Relaxed structures: amorphous Si61Mg39 oxynitride with 50% N

A learned potential made each cell by melting and quenching, and DFT then relaxed it at 0 K.

A cell of the glass, with its volume free (Mg17N28O29Si27), relaxed in r2SCAN+rVV10:
101
Lattice="10.459 0 0 0 10.459 0 0 0 10.459" pbc="T T T"
N 8.71 0.964 0.004
N 3.794 7.947 0.122
O 1.638 1.194 0.242
O 8.195 3.572 0.248
Si 5.156 7.118 0.638
Si 2.455 2.659 0.684
N 1.637 4.186 0.666
Si 0.329 5.158 1.221
Mg 9.556 7.468 1.22
O 5.71 1.613 1.425
O 6.057 8.274 1.403
N 4.728 5.657 1.485
N 1.096 6.792 1.592
Si 8.884 0.777 1.682
Si 1.628 0.545 1.783
Mg 2.779 5.524 1.833
Si 8.323 3.783 1.861
N 2.265 9.479 2.035
O 7.974 9.973 2.174
N 10.447 0.565 2.328
N 2.645 1.897 2.259
N 9.707 4.598 2.365
O 8.357 2.156 2.488
Si 7.205 8.573 2.471
O 8.22 7.33 2.568
N 7.016 4.389 2.703
Si 1.598 8.051 2.685
Si 5.442 4.939 2.861
Mg 6.357 2.342 3.105
O 4.607 3.467 3.208
Si 3.522 2.336 3.633
O 2.963 7.599 3.589
N 0.242 8.531 3.648
O 2.407 5.173 3.737
Mg 8.516 5.674 3.693
Mg 3.72 9.563 3.671
O 6.44 8.78 3.89
Si 0.092 10.264 3.86
O 4.522 1.048 4.224
N 5.069 5.867 4.287
Si 3.382 6.228 4.51
N 1.511 0.402 4.614
O 9.316 0.238 4.832
Mg 8.834 2.151 4.843
O 2.558 2.787 4.874
N 6.876 2.169 5.144
Si 10.38 7.832 5.185
Mg 1.301 4.7 5.407
N 10.241 6.164 5.41
Si 7.039 8.615 5.41
N 7.622 5.426 5.53
Si 5.698 1.092 5.558
Si 1.483 1.809 5.695
N 8.641 8.144 5.67
Si 5.997 5.801 5.785
N 3.539 9.169 5.762
N 0.078 2.791 6.013
Si 2.053 9.921 6.021
N 2.955 6.22 6.147
N 6.226 9.98 6.148
Si 8.752 6.389 6.313
N 6.015 7.51 6.316
N 0.816 8.762 6.316
Si 4.913 8.827 6.575
Mg 9.478 9.804 6.617
N 2.093 0.879 6.999
O 5.01 1.571 6.964
Mg 6.521 3.145 7.048
N 5.329 4.792 6.987
O 2.674 3.81 7.232
Si 3.689 5.113 7.233
Mg 2.025 7.541 7.421
Si 10.229 3.087 7.702
Mg 3.426 2.15 7.895
N 8.666 6.604 7.993
O 0.034 4.691 8.052
O 8.656 2.75 8.169
O 4.859 8.895 8.218
Mg 6.101 0.223 8.297
O 9.842 10.449 8.322
Mg 6.927 7.511 8.513
O 0.84 2.514 8.742
Mg 1.172 0.563 8.828
O 3.438 5.587 8.788
Si 9.988 6.08 8.82
O 0.953 6.858 8.871
O 7.517 9.408 8.941
Mg 1.85 4.372 9.018
O 2.335 9.338 8.973
N 6.377 2.125 9.219
Si 3.87 9.223 9.545
Si 8.937 9.936 9.562
Si 7.984 2.332 9.678
O 4.587 0.24 9.82
Mg 4.915 4.801 9.857
O 6.052 6.486 9.876
N 3.817 2.82 10.083
Mg 1.696 7.965 10.339
Si 5.157 1.745 10.409
O 9.773 5.777 10.448
O 9.788 8.885 10.454

A cell of the glass, with its volume free (Mg17N28O29Si27), relaxed in r2SCAN+rVV10:
101
Lattice="10.4252 0 0 0 10.4252 0 0 0 10.4252" pbc="T T T"
Si 1.716 0.043 0.236
O 9.563 8.185 0.198
O 3.051 1.067 0.266
Mg 0.392 2.801 0.332
N 0.816 5.737 0.679
Mg 1.048 7.948 0.731
N 5.294 4.997 0.825
Si 9.474 5.48 0.802
O 6.769 7.784 0.798
Si 5.259 8.675 0.916
Mg 9.392 10.332 0.861
Si 5.787 3.385 1.049
Si 3.011 2.541 1.053
O 9.506 3.923 1.325
Si 8.334 7.986 1.339
O 5.421 10.143 1.642
N 4.194 7.654 1.668
N 4.568 2.394 1.823
O 7.181 2.986 1.758
N 1.154 10.104 1.836
Si 4.598 6.022 2.023
O 8.839 6.457 1.968
N 1.667 2.515 2.082
N 9.443 1.502 2.291
O 3.084 5.371 2.324
Si 1.529 5.745 2.345
Si 8.644 3.006 2.447
N 8.65 9.036 2.546
Si 0.686 1.122 2.644
Si 4.943 0.878 2.74
O 1.21 7.323 2.674
Mg 2.835 8.672 3.034
Mg 7.997 0.297 3.211
O 5.549 5.899 3.343
O 3.518 0.241 3.379
N 0.857 4.692 3.537
Mg 9.818 7.682 3.491
Si 1.782 3.156 3.725
N 6.189 1.065 3.816
N 8.558 3.76 3.954
N 1.159 1.571 4.275
Mg 7.223 5.475 4.304
O 3.013 3.708 4.59
Si 9.865 4.685 4.55
O 3.415 7.748 4.695
Si 2.555 0.583 4.789
N 9.2 6.215 4.817
Mg 4.771 6.442 5.031
O 8.473 0.753 5.131
N 1.704 9.643 5.306
Si 6.771 0.806 5.359
Mg 1.911 5.208 5.542
N 3.604 1.337 5.805
Mg 8.583 2.665 5.787
Mg 4.691 3.072 5.758
O 5.939 4.596 5.759
Mg 10.175 10.24 5.773
Si 2.385 8.194 5.904
O 8.937 8.509 5.931
O 6.464 9.705 5.864
N 0.082 4.016 5.974
N 6.631 6.947 5.997
N 1.094 7.094 5.984
Si 9.882 7.073 6.111
O 6.663 2.128 6.304
O 3.54 5.615 6.435
Si 7.28 8.418 6.377
Si 6.444 5.561 6.973
Si 3.022 1.6 7.331
Si 0.238 3.244 7.438
O 7.862 4.746 7.532
N 3.398 8.08 7.451
N 1.358 1.944 7.604
O 9.465 6.788 7.717
O 10.161 10.008 7.734
Si 3.808 6.44 7.79
N 9.286 2.237 7.859
O 4.03 2.759 7.932
O 7.35 8.62 8.037
O 3.403 0.269 8.253
Mg 7.209 2.336 8.277
N 5.376 5.838 8.303
O 6.232 0.675 8.404
Si 0.038 1.036 8.365
Si 9.135 5.347 8.469
N 0.271 4.474 8.726
Mg 9.232 8.644 8.756
Si 3.455 9.139 8.81
O 2.785 5.876 8.994
Si 6.611 9.72 9.075
Mg 4.366 4.215 9.277
Mg 4.692 1.324 9.387
N 5.067 9.067 9.648
Si 1.656 4.949 9.738
O 5.889 2.886 9.881
N 8.45 5.642 9.938
N 2.178 9.028 9.913
N 0.345 0.908 10.027
Mg 6.467 6.13 10.042
O 7.841 9.976 10.085
N 2.542 3.632 10.276

A cell of the glass, with its volume free (Mg17N28O27Si26), relaxed in r2SCAN+rVV10:
98
Lattice="10.3361 0 0 0 10.3361 0 0 0 10.3361" pbc="T T T"
O 3.639 8.262 0.076
N 8.275 2.813 0.223
N 9.747 9.768 0.163
Si 6.035 0.316 0.439
Si 1.695 3.164 0.628
Si 4.844 5.403 0.679
O 5.806 6.781 0.73
O 3.286 2.616 0.807
Si 0.46 0.571 0.888
N 6.041 4.237 0.928
N 1.896 10.072 1.23
O 8.486 7.096 1.371
Si 3.435 9.256 1.431
N 4.728 10.331 1.417
O 7.28 0.694 1.537
N 0.728 6.3 1.577
Si 8.271 2.019 1.691
Mg 8.45 9.348 1.666
O 3.755 5.254 1.825
Si 6.926 7.039 1.931
O 1.446 3.488 2.2
N 9.732 1.278 2.288
Si 9.796 6.948 2.44
O 6.825 8.519 2.514
Si 6.439 4.183 2.618
Mg 2.508 6.449 2.629
Mg 3.468 3.337 2.737
N 7.827 3.165 2.97
Mg 10.148 4.088 3.037
N 3.301 8.445 2.976
N 6.798 5.826 3.098
N 9.922 8.525 3.147
Mg 1.475 9.438 3.138
Mg 5.285 9.418 3.19
O 5.272 3.455 3.429
N 9.522 5.869 3.746
Si 9.776 1.268 4.023
O 3.286 1.977 4.232
O 1.009 0.834 4.282
Si 7.956 5.993 4.44
O 5.804 0.263 4.586
N 2.427 5.957 4.714
Si 9.251 8.772 4.696
N 8.717 0.083 4.76
N 9.62 2.85 4.822
Si 7.887 3.223 4.789
Mg 3.538 7.6 4.872
Mg 5.04 2.413 5.112
Si 2.012 1.88 5.173
N 8.077 7.58 5.245
Mg 0.54 6.453 5.292
O 5.339 8.024 5.31
Si 7.164 0.433 5.476
N 7.501 4.719 5.454
O 0.372 8.695 5.664
N 7.096 2.1 5.777
N 1.663 3.462 5.772
Si 2.859 4.797 5.861
O 4.376 4.213 5.975
Mg 4.739 9.798 6.134
Si 0.023 3.693 6.265
Si 6.656 7.885 6.283
O 2.92 8.909 6.282
O 10.049 5.256 6.578
N 1.841 0.99 6.661
O 4.473 1.284 6.7
Si 1.48 9.557 6.665
N 6.857 9.584 6.777
Mg 5.98 4.938 6.944
O 2.588 5.394 7.422
Si 3.203 1.543 7.615
Mg 7.784 2.387 7.64
O 9.798 2.905 7.607
N 6.473 6.856 7.604
Mg 8.482 6.254 8.021
O 8.483 0.682 8.206
N 0.862 9.581 8.205
Mg 0.066 1.131 8.382
O 8.757 8.333 8.419
Si 7.618 9.658 8.37
O 6.859 3.891 8.521
N 3.384 2.97 8.557
Si 2.93 4.607 8.79
O 3.399 0.614 9.029
Si 10.14 8.748 9.232
Mg 5.429 7.782 9.372
Mg 9.783 3.593 9.503
O 4.228 5.393 9.494
O 0.803 7.437 9.48
Mg 2.335 9.311 9.538
O 9.493 5.51 9.571
N 6.573 9.471 9.67
Si 4.046 1.962 9.849
N 5.718 1.843 9.937
N 1.612 4.602 9.915
Si 6.738 3.261 10.045
N 0.721 1.991 10.231
Si 0.559 6.006 10.271

A cell of the glass, with its volume free (Mg17N28O29Si27), relaxed in r2SCAN+rVV10:
101
Lattice="10.6194 0 0 0 10.6194 0 0 0 10.6194" pbc="T T T"
Si 3.17 8.064 0.089
Si 6.315 3.697 0.151
N 9.573 10.391 0.312
O 6.316 0.022 0.444
O 4.771 8.175 0.405
O 8.359 7.836 0.473
O 3.678 0.476 0.683
Mg 8.023 0.968 0.723
Mg 1.102 2.464 0.743
Si 5.172 1.083 0.941
O 5.627 4.956 0.933
O 7.599 3.228 1.22
N 1.64 4.369 1.247
O 0.054 7.594 1.615
O 2.613 8.192 1.679
Si 9.063 7.22 1.849
N 8.896 5.522 1.905
O 0.4 1.402 2.254
Mg 9.973 10.222 2.296
Mg 4.653 8.555 2.397
N 5.49 1.55 2.528
Si 7.977 4.253 2.509
Si 5.181 5.236 2.501
Si 1.342 7.677 2.609
O 8.169 0.626 2.74
Si 2.169 4.638 2.823
O 5.061 6.757 2.997
N 3.835 4.456 3.084
O 8.684 8.136 3.103
O 6.563 4.628 3.283
Si 6.629 0.614 3.424
N 1.613 6.216 3.427
O 1 9.079 3.55
O 8.857 3.487 3.591
Si 1.038 1.787 3.688
Mg 4.14 2.526 3.699
Mg 10.292 5.01 3.722
N 6.034 9.653 3.653
O 2.42 0.78 3.869
N 1.385 3.454 3.875
Mg 8.834 1.74 4.328
Mg 3.516 6.496 4.347
N 3.522 8.783 4.292
Si 2.219 9.807 4.457
Mg 7.52 8.485 4.558
N 0.013 1.198 4.922
Si 4.93 9.475 4.934
N 7.046 1.253 5.009
Mg 6.822 4.201 5.226
O 9.266 5.558 5.246
N 4.952 3.014 5.523
O 5.711 8.216 5.713
N 4.601 0.281 5.919
Si 5.78 1.607 6.042
Mg 1.465 3.613 5.95
N 2.916 4.973 6.182
N 1.945 10.069 6.231
Si 0.696 0.713 6.355
N 5.589 5.545 6.376
O 8.198 8.859 6.359
Si 4.435 4.266 6.552
O 2.012 1.819 6.674
Si 9.261 4.952 6.72
Si 5.219 7.134 6.847
Si 3.201 0.599 6.866
N 7.947 3.859 6.902
Si 2.497 6.28 7.112
N 0.014 4.103 7.265
N 3.656 7.454 7.296
Mg 8.286 0.059 7.538
O 10.321 0.37 7.547
N 1.048 6.919 7.466
N 6.228 1.796 7.714
Si 7.977 7.984 7.703
N 8.886 6.46 7.834
Mg 1.967 8.681 7.856
Mg 6.935 5.412 8.017
O 6.395 7.376 8.02
O 4.434 3.66 8.107
Si 7.581 2.834 8.224
N 3.72 0.875 8.502
Si 10.442 6.793 8.592
Si 4.856 2.174 8.715
O 8.447 1.622 8.867
Si 0.429 4.043 8.86
N 7.981 9.16 8.92
O 2.038 4.151 9.23
Mg 10.278 1.029 9.433
N 7.272 4.081 9.448
O 10.407 8.232 9.355
N 2.586 9.219 9.666
N 0.094 5.56 9.758
Si 2.825 0.231 9.901
O 1.517 1.147 10.017
O 10.326 3.04 9.964
Si 9.173 9.01 10.134
Mg 6.389 8.869 10.228
O 2.713 6.534 10.3
N 5.273 2.402 10.394
Si 1.734 5.26 10.468
Mg 9.081 4.571 10.615
